Relaxed structures: P63/mmc Ti3AlC2(0001) on Pmc21 InGaN2(100) [wurtzite (11-20)]

4 cells of Ti3AlC2(0001) on 1 of InGaN2(100), with [1-100] along [001]; the film is strained by +2.6% and −4.7% in the plane and +0.8% along its normal. The learned potential PET-MAD placed the film on the substrate, for up to three pairs of terminations. DFT then relaxed up to 6 Å on each side of the interface, with the rest of the substrate held and the rest of the film rigid, and the same atoms of each slab alone.

The interface (8 Al, 16 C, 14 Ga, 14 In, 28 N and 24 Ti atoms), relaxed in r2SCAN+rVV10:
104
Lattice="5.4497 0 0 0 5.8485 0 0 0 53.76" pbc="T T F"
N 1.891 2.066 6.624
N 4.616 3.784 6.62
Ga 0.09 2.215 6.947
Ga 2.816 3.635 6.946
In 2.705 0.974 8.258
In 5.43 4.876 8.257
N 4.872 1.088 8.364
N 2.149 4.763 8.364
Ga 0.01 2.002 10.037
N 1.956 2.067 9.986
Ga 2.736 3.847 10.036
N 4.682 3.783 9.984
In 2.726 1.012 11.671
N 4.896 1.078 11.671
In 0.001 4.837 11.671
N 2.172 4.771 11.671
Ga 0.007 1.987 13.342
N 1.951 2.085 13.342
N 4.676 3.763 13.342
Ga 2.732 3.862 13.342
In 2.726 1.012 15.012
N 4.896 1.078 15.012
In 0.001 4.837 15.012
N 2.172 4.771 15.012
Ga 0.007 1.987 16.683
N 1.951 2.085 16.683
N 4.676 3.763 16.683
Ga 2.732 3.862 16.683
In 2.726 1.012 18.354
N 4.896 1.078 18.354
In 0.001 4.837 18.354
N 2.172 4.771 18.354
Ga 0.007 1.987 20.024
N 1.951 2.085 20.024
N 4.676 3.763 20.024
Ga 2.732 3.862 20.024
In 2.726 1.012 21.695
N 4.896 1.078 21.695
In 0.001 4.837 21.695
N 2.172 4.771 21.695
Ga 0.007 1.987 23.365
N 1.951 2.085 23.365
N 4.676 3.763 23.365
Ga 2.732 3.862 23.365
N 4.872 1.063 25.025
N 2.16 4.779 24.978
In 2.695 1.023 25.079
In 5.445 4.833 25.055
Ga 0.057 2.089 26.512
N 4.633 3.739 26.745
N 1.927 2.119 26.787
Ga 2.679 3.977 26.763
In 2.629 0.661 28.365
In 0.208 4.589 28.471
N 5.24 2.288 29.63
N 2.497 3.714 29.713
Ti 4.502 0.834 30.74
Ti 1.504 2.331 30.692
Ti 4.195 3.592 30.738
Ti 1.761 5.101 30.872
C 0.734 0.764 31.932
C 3.463 2.19 31.94
C 3.476 5.171 31.948
C 0.732 3.704 31.968
Ti 2.551 0.775 33.194
Ti 5.282 2.228 33.225
Ti 2.563 3.674 33.245
Ti 5.271 5.143 33.187
C 4.379 0.757 34.532
C 1.648 2.219 34.518
C 4.372 3.687 34.516
C 1.654 5.149 34.533
Ti 0.725 0.759 35.618
Ti 3.45 2.221 35.618
Ti 0.725 3.683 35.618
Ti 3.45 5.146 35.618
Al 2.523 0.76 37.912
Al 5.248 2.222 37.912
Al 2.523 3.684 37.912
Al 5.248 5.146 37.912
Ti 0.726 0.761 40.205
Ti 3.45 2.223 40.205
Ti 0.726 3.685 40.205
Ti 3.45 5.147 40.205
C 4.372 0.76 41.297
C 1.647 2.222 41.297
C 4.372 3.684 41.297
C 1.647 5.147 41.297
Ti 2.556 0.762 42.596
Ti 5.281 2.224 42.596
Ti 2.556 3.686 42.596
Ti 5.281 5.148 42.596
C 0.74 0.759 43.887
C 3.465 2.221 43.887
C 0.74 3.683 43.887
C 3.465 5.146 43.887
Ti 4.385 0.76 44.983
Ti 1.66 2.223 44.983
Ti 4.385 3.685 44.983
Ti 1.66 5.147 44.983
Al 2.628 0.758 47.231
Al 5.353 2.22 47.231
Al 2.628 3.682 47.231
Al 5.353 5.144 47.231

The strained slab of P63/mmc Ti3AlC2(0001) alone (8 Al, 16 C and 24 Ti atoms), relaxed in r2SCAN+rVV10:
48
Lattice="5.4497 0 0 0 5.8485 0 0 0 30.24" pbc="T T F"
Ti 4.408 0.687 6.956
Ti 1.683 2.149 6.956
Ti 4.408 3.611 6.956
Ti 1.683 5.073 6.956
C 0.754 0.687 7.995
C 3.479 2.149 7.995
C 0.754 3.611 7.995
C 3.479 5.073 7.995
Ti 2.575 0.687 9.326
Ti 5.299 2.149 9.326
Ti 2.575 3.611 9.326
Ti 5.299 5.073 9.326
C 4.392 0.687 10.614
C 1.667 2.149 10.614
C 4.392 3.611 10.614
C 1.667 5.073 10.614
Ti 0.74 0.687 11.697
Ti 3.465 2.149 11.697
Ti 0.74 3.611 11.697
Ti 3.465 5.073 11.697
Al 2.538 0.687 13.991
Al 5.263 2.15 13.991
Al 2.538 3.612 13.991
Al 5.263 5.074 13.991
Ti 0.74 0.688 16.284
Ti 3.465 2.15 16.284
Ti 0.74 3.613 16.284
Ti 3.465 5.075 16.284
C 4.387 0.688 17.376
C 1.662 2.15 17.376
C 4.387 3.612 17.376
C 1.662 5.074 17.376
Ti 2.571 0.69 18.675
Ti 5.295 2.152 18.675
Ti 2.571 3.614 18.675
Ti 5.295 5.076 18.675
C 0.754 0.687 19.966
C 3.479 2.149 19.966
C 0.754 3.611 19.966
C 3.479 5.073 19.966
Ti 4.399 0.688 21.062
Ti 1.674 2.15 21.062
Ti 4.399 3.612 21.062
Ti 1.674 5.074 21.062
Al 2.643 0.686 23.31
Al 5.367 2.148 23.31
Al 2.643 3.61 23.31
Al 5.367 5.072 23.31

The interface (8 Al, 16 C, 14 Ga, 14 In, 28 N and 24 Ti atoms), relaxed in r2SCAN+rVV10:
104
Lattice="5.4497 0 0 0 5.8485 0 0 0 53.76" pbc="T T F"
N 4.89 1.085 6.909
N 2.165 4.765 6.909
In 2.839 0.889 7.017
In 0.112 4.96 7.014
Ga 0.002 1.978 8.526
N 1.946 2.096 8.519
N 4.671 3.754 8.517
Ga 2.727 3.872 8.526
In 2.729 1.014 10.226
N 4.904 1.08 10.225
In 0.004 4.834 10.225
N 2.178 4.769 10.226
Ga 0.007 1.987 11.886
N 1.951 2.085 11.886
N 4.676 3.763 11.886
Ga 2.732 3.862 11.886
In 2.726 1.012 13.556
N 4.896 1.078 13.556
In 0.001 4.837 13.556
N 2.172 4.771 13.556
Ga 0.007 1.987 15.227
N 1.951 2.085 15.227
N 4.676 3.763 15.227
Ga 2.732 3.862 15.227
In 2.726 1.012 16.898
N 4.896 1.078 16.898
In 0.001 4.837 16.898
N 2.172 4.771 16.898
Ga 0.007 1.987 18.568
N 1.951 2.085 18.568
N 4.676 3.763 18.568
Ga 2.732 3.862 18.568
In 2.726 1.012 20.239
N 4.896 1.078 20.239
In 0.001 4.837 20.239
N 2.172 4.771 20.239
Ga 0.007 1.987 21.909
N 1.951 2.085 21.909
N 4.676 3.763 21.909
Ga 2.732 3.862 21.909
In 2.726 1.012 23.58
N 4.896 1.078 23.58
In 0.001 4.837 23.58
N 2.172 4.771 23.58
Ga 0.017 1.991 25.2
Ga 2.741 3.857 25.2
N 1.963 2.081 25.301
N 4.688 3.768 25.301
N 4.866 1.034 26.785
N 2.141 4.814 26.785
In 2.695 1.069 27.044
In 5.42 4.779 27.044
Ga 5.384 1.752 28.473
Ga 2.659 4.095 28.473
N 1.978 2.155 28.896
N 4.703 3.692 28.896
Ti 1.276 0.768 30.48
Ti 3.814 2.225 30.464
Ti 1.089 3.622 30.464
Ti 4.001 5.079 30.48
C 3.015 0.721 31.555
C 0.262 2.179 31.571
C 2.987 3.668 31.571
C 0.29 5.126 31.555
Ti 4.815 0.734 32.841
Ti 2.09 5.113 32.841
Ti 2.088 2.198 32.855
Ti 4.813 3.649 32.855
C 3.907 2.191 34.145
C 1.182 3.656 34.145
C 1.189 0.729 34.151
C 3.913 5.118 34.151
Ti 2.985 0.73 35.23
Ti 0.26 2.192 35.23
Ti 2.985 3.654 35.23
Ti 0.26 5.117 35.23
Al 4.783 0.731 37.523
Al 2.058 2.193 37.523
Al 4.783 3.655 37.523
Al 2.058 5.117 37.523
Ti 2.985 0.732 39.816
Ti 0.26 2.194 39.816
Ti 2.985 3.656 39.816
Ti 0.26 5.118 39.816
C 1.182 0.731 40.909
C 3.907 2.193 40.909
C 1.182 3.655 40.909
C 3.907 5.117 40.909
Ti 4.816 0.733 42.207
Ti 2.091 2.195 42.207
Ti 4.816 3.657 42.207
Ti 2.091 5.119 42.207
C 2.999 0.73 43.499
C 0.275 2.192 43.499
C 2.999 3.654 43.499
C 0.275 5.117 43.499
Ti 1.194 0.731 44.594
Ti 3.919 2.193 44.594
Ti 1.194 3.656 44.594
Ti 3.919 5.118 44.594
Al 4.888 0.729 46.842
Al 2.163 2.191 46.842
Al 4.888 3.653 46.842
Al 2.163 5.115 46.842
